Relaxed surfaces of PbS (C2/c)

Miller indices refer to the conventional cell with roughly a = 13.3 Å, b = 13.3 Å, c = 12.9 Å, beta = 109.9°. A slab's termination, or an adsorbate's site, needn't be the most stable one. Unless it was free, the lattice is the bulk crystal's, which may come from another functional.

A (31-4) slab (80 Pb and 80 S atoms), relaxed in r2SCAN+rVV10 with the first 76 atoms held:
160
Lattice="19.9657 0 0 -9.6684 18.2487 0 0 0 28.1846" pbc="T T F"
Pb -3.835 7.339 11.4
Pb 14.067 3.698 11.523
Pb -1.787 10.963 11.475
Pb 8.248 11.018 11.492
Pb 0.326 14.641 11.478
S 3.354 9.892 11.673
S 6.944 8.357 11.847
Pb 9.971 3.607 12.041
Pb 2.05 7.23 12.027
Pb 12.084 7.286 12.044
Pb -3.77 14.551 11.996
Pb 5.842 5.59 12.108
Pb 14.132 10.91 12.119
Pb -1.72 18.122 12.089
S 1.012 4.477 12.197
S 4.582 2.94 12.434
Pb 3.506 0.155 12.641
Pb -0.218 1.829 12.693
S 8.942 17.327 12.796
S 16.336 4.847 13.024
S 0.479 12.146 13.017
S 14.238 1.194 13.074
S -1.597 8.492 13.062
S -7.449 15.79 13.071
S 2.527 15.782 13.069
Pb 11.464 13.063 13.169
Pb 7.628 14.656 13.276
S 10.392 0.979 13.383
S 12.424 4.623 13.422
S 14.522 8.276 13.371
S -3.401 11.937 13.376
S 6.575 11.929 13.374
S -1.353 15.573 13.428
S 10.15 10.392 13.649
Pb 9.013 7.641 13.752
Pb 5.288 9.315 13.805
S 4.212 6.531 14.011
S 7.783 4.993 14.248
Pb 2.952 3.88 14.337
Pb 4.96 16.809 14.326
Pb 6.745 2.24 14.418
Pb 16.676 2.184 14.401
Pb -1.177 5.863 14.404
Pb 0.846 9.597 14.356
Pb 2.896 13.168 14.449
S 1.851 1.113 14.598
S -4.228 17.827 14.772
Pb 14.693 5.772 14.922
Pb 12.629 2.131 15.045
Pb -3.223 9.343 15.015
Pb -1.2 13.078 14.967
Pb -5.33 15.06 15.034
Pb 10.844 16.7 14.953
Pb 0.912 16.756 14.97
S 9.806 13.947 15.123
S 13.376 12.41 15.36
Pb 12.3 9.626 15.566
Pb 8.576 11.299 15.619
S 7.439 8.549 15.722
S -1.024 3.367 15.943
S 5.165 14.318 15.949
S 1.024 7.004 15.995
S 11.014 7.011 15.997
S 3.066 10.664 16
S 7.197 17.962 15.987
Pb 9.961 4.285 16.095
Pb 6.125 5.877 16.202
S 5.072 3.151 16.3
S 15.062 3.158 16.302
S -0.78 10.449 16.309
S 1.252 14.093 16.347
S 3.351 17.746 16.297
S -2.856 6.795 16.354
S 8.647 1.613 16.574
Pb 3.785 0.536 16.73
Pb -2.159 17.111 16.678
S 6.956 0.55 7.31
S 11.117 7.718 7.299
S -4.742 15.056 7.272
S 2.931 9.66 7.86
Pb 1.899 7.107 8.06
Pb -2.433 16.223 8.234
S 0.478 4.277 8.461
Pb 13.35 8.763 8.541
Pb 9.281 1.377 8.603
Pb 11.478 5.306 8.575
Pb -4.255 12.631 8.572
Pb -0.512 1.574 8.686
S 8.508 17.111 8.988
Pb 9.586 8.551 9.247
Pb -6.229 15.858 9.217
Pb 5.527 1.425 9.29
Pb 7.453 14.428 9.27
Pb 5.029 9.133 9.595
S 6.171 11.738 9.569
Pb 1.396 10.457 9.795
S 0.217 8.005 9.938
S 13.662 6.359 9.992
Pb 2.623 3.638 10.135
S 3.68 6.334 10.068
S -2.155 13.616 10.075
S -0.106 17.306 10.101
S 11.665 2.663 10.198
S -4.243 9.969 10.245
Pb -1.065 5.054 10.413
S -4.014 17.096 10.415
S 7.712 2.412 10.515
S 9.835 6.149 10.517
S 11.781 9.699 10.468
S -5.982 13.458 10.456
S 1.362 0.916 10.636
S 17.79 2.459 10.56
Pb 10.535 16.415 10.791
Pb 6.971 18.032 10.941
S 5.769 15.305 11.125
S 9.271 13.785 11.274
Pb 12.003 0.115 11.398
Pb 4.655 12.72 11.444
S -6.977 16.025 16.884
S -3.32 14.477 17.15
Pb 19.107 0.902 17.184
Pb 3.349 7.956 17.223
Pb -4.647 11.671 17.225
Pb 5.524 11.852 17.267
Pb 7.503 15.197 17.33
Pb 1.531 4.548 17.423
Pb 11.751 13.367 17.399
S 14.214 9.074 17.629
S 10.678 10.593 17.553
Pb 12.973 6.295 17.895
Pb 1.454 11.569 17.923
Pb 15.329 0.691 18.026
Pb 17.309 4.212 17.975
Pb -0.69 7.936 17.958
Pb 9.369 7.947 17.974
Pb 3.425 15.318 17.975
S 8.338 5.177 18.095
S 11.841 3.653 18.228
Pb 10.648 0.997 18.413
Pb 7.005 2.52 18.593
S 7.729 12.837 18.728
S -3.715 18.031 18.702
S 3.655 5.599 18.783
S -0.16 16.469 18.822
Pb -1.249 14.002 18.952
S 17.658 1.708 19.148
S 1.813 8.906 19.182
S -6.126 12.633 19.163
S 3.922 12.709 19.198
Pb -4.976 15.228 19.237
S 5.881 16.185 19.242
S -0.153 5.411 19.268
Pb 12.533 9.913 19.502
S 11.459 7.267 19.786
Pb 10.143 4.508 20.088
S 9.103 1.877 20.356
Pb 6.053 13.798 20.518
Pb 1.975 6.576 20.552
Pb -1.894 17.334 20.689
S -2.828 14.716 20.887

A (11-1) slab (40 Pb and 40 S atoms), relaxed in r2SCAN+rVV10 with the first 44 atoms held:
80
Lattice="9.3745 0 0 -3.2107 13.6034 0 0 0 32.255" pbc="T T F"
S 5.701 9.7 11.707
Pb 8.312 2.779 11.775
S 4.471 6.038 12.188
Pb 0.091 12.938 12.178
S 1.683 3.322 12.543
Pb 2.852 10.026 12.552
Pb 7.216 6.582 12.955
S -2.758 13.264 13.023
Pb 4.476 3.588 13.408
S 0.066 10.547 13.38
Pb 7.016 0.229 13.847
S 0.753 6.862 13.897
S 7.289 4.201 14.183
Pb 6.597 10.826 14.267
S 4.218 0.469 14.743
Pb 3.573 7.41 14.687
S 3.808 11.419 15.006
Pb 0.694 4.476 15.111
Pb 1.386 1.025 15.408
S 6.374 7.69 15.569
S 3.563 5.013 15.876
Pb 1.055 11.653 15.966
Pb -0.206 8.309 16.251
S 7.971 1.331 16.404
S -1.807 12.273 16.686
Pb 6.37 5.295 16.839
Pb 5.109 1.95 17.124
S 2.601 8.591 17.213
S -0.21 5.913 17.52
Pb 4.777 12.578 17.681
Pb 5.47 9.127 17.978
S 2.356 2.185 18.083
S 1.946 13.135 18.347
Pb 2.591 6.193 18.402
Pb -0.433 2.778 18.823
S -1.126 9.403 18.906
S 5.411 6.742 19.192
Pb -0.852 13.375 19.242
S 6.098 3.056 19.709
Pb 1.688 10.015 19.681
S 8.921 0.339 20.066
Pb -1.053 7.022 20.134
Pb 3.312 3.578 20.537
S 4.481 10.281 20.547
S 6.352 3.417 7.292
Pb -0.43 4.089 8.024
S 4.753 10.715 8.141
Pb 6.452 1.202 8.613
Pb 2.161 11.28 8.843
S 2.556 4.339 8.921
S -0.29 1.646 9.2
Pb 5.308 4.81 9.445
Pb 4.691 8.472 9.464
S -0.8 11.564 9.797
S 2.028 8.817 10.023
Pb 2.471 2.074 10.177
Pb 5.864 12.148 10.268
S -1.132 5.171 10.473
S 5.404 2.446 10.845
Pb -0.752 9.284 11.027
Pb 1.709 5.828 11.188
S 2.864 12.385 11.296
Pb 6.118 0.627 21.014
S 1.671 7.569 20.964
Pb -2.07 10.651 21.239
S 0.465 3.863 21.437
S 3.306 1.227 21.765
Pb 6.895 4.352 22.037
Pb 4.59 7.763 21.963
S 0.915 11.172 22.194
S 7.333 8.375 22.485
Pb 0.337 1.489 22.828
Pb 3.545 11.369 22.935
S 4.16 4.731 23.091
S 6.986 2.082 23.293
Pb 0.885 8.742 23.372
Pb 1.516 5.15 23.648
Pb 4.006 2.264 24.229
S 3.536 9.105 24.155
S 1.419 2.915 24.95

A (111) slab (40 Pb and 40 S atoms), relaxed in r2SCAN+rVV10 with the first 48 atoms held:
80
Lattice="9.3745 0 0 -3.23 17.4839 0 0 0 30.7188" pbc="T T F"
S 6.088 4.62 11.706
Pb 0.684 9.432 11.718
S 7.019 0.832 11.822
Pb 1.669 13.435 11.848
Pb 1.036 17.467 12.327
Pb 3.302 3.981 12.447
S 4.461 12.685 12.356
S 3.553 8.858 12.455
S 0.453 3.268 13.006
Pb 6.36 8.02 13.007
Pb -2.168 12.11 13.101
S -1.826 16.959 13.13
S 0.744 11.291 13.644
Pb 4.758 16.097 13.714
Pb 7.016 2.646 13.791
S -0.22 7.549 13.798
S 4.218 1.86 14.283
Pb 2.581 6.788 14.323
Pb 3.563 10.696 14.4
S 1.926 15.624 14.441
S 6.365 9.935 14.926
Pb -0.871 14.838 14.932
Pb 1.386 1.387 15.009
S 5.401 6.193 15.079
S 7.971 0.524 15.593
Pb 8.312 5.374 15.623
Pb -0.216 9.464 15.716
S 5.691 14.216 15.717
S 2.591 8.626 16.268
Pb 2.843 13.503 16.276
Pb 5.109 0.017 16.396
S 1.683 4.799 16.367
Pb 4.476 4.049 16.875
S -0.874 16.652 16.901
Pb 5.46 8.052 17.005
S 0.056 12.864 17.017
S -1.135 7.245 17.54
Pb 6.587 12.098 17.543
S 7.289 3.487 17.687
Pb 5.712 16.118 17.684
Pb 0.694 2.681 18.222
S 2.868 15.352 18.21
S 3.798 11.564 18.326
Pb 1.678 6.683 18.352
Pb 1.045 10.716 18.831
S 4.471 5.933 18.86
S 3.563 2.106 18.959
Pb 0.082 14.713 18.951
Pb 7.895 5.435 7.446
S 5.269 4.897 7.964
Pb 2.435 4.043 8.632
S -0.458 3.55 9.193
S 7.969 7.299 9.237
Pb -0.994 12.138 9.432
Pb 6.166 2.76 9.747
Pb 5.314 6.679 9.941
S 1.616 11.53 9.924
S 3.265 2.154 10.457
S 2.392 5.893 10.461
Pb 4.36 10.769 10.579
Pb 0.439 1.346 11.133
Pb -0.338 5.547 11.153
S 7.285 10.251 11.167
S -1.028 13.983 11.238
S -1.726 10.205 19.394
Pb 7.246 5.405 19.527
Pb 6.45 1.091 19.566
S 6.649 14.004 19.564
Pb 3.711 13.503 20.123
S 0.727 4.528 20.202
S 9.183 0.805 20.274
Pb 2.699 0.111 20.677
S 0.95 12.573 20.736
Pb 3.618 3.982 20.905
Pb -1.689 12.009 21.219
S 6.347 3.074 21.462
S 2.113 16.865 21.451
Pb -0.125 2.704 22.068
S 2.686 1.865 22.697
Pb 5.28 1.25 23.245
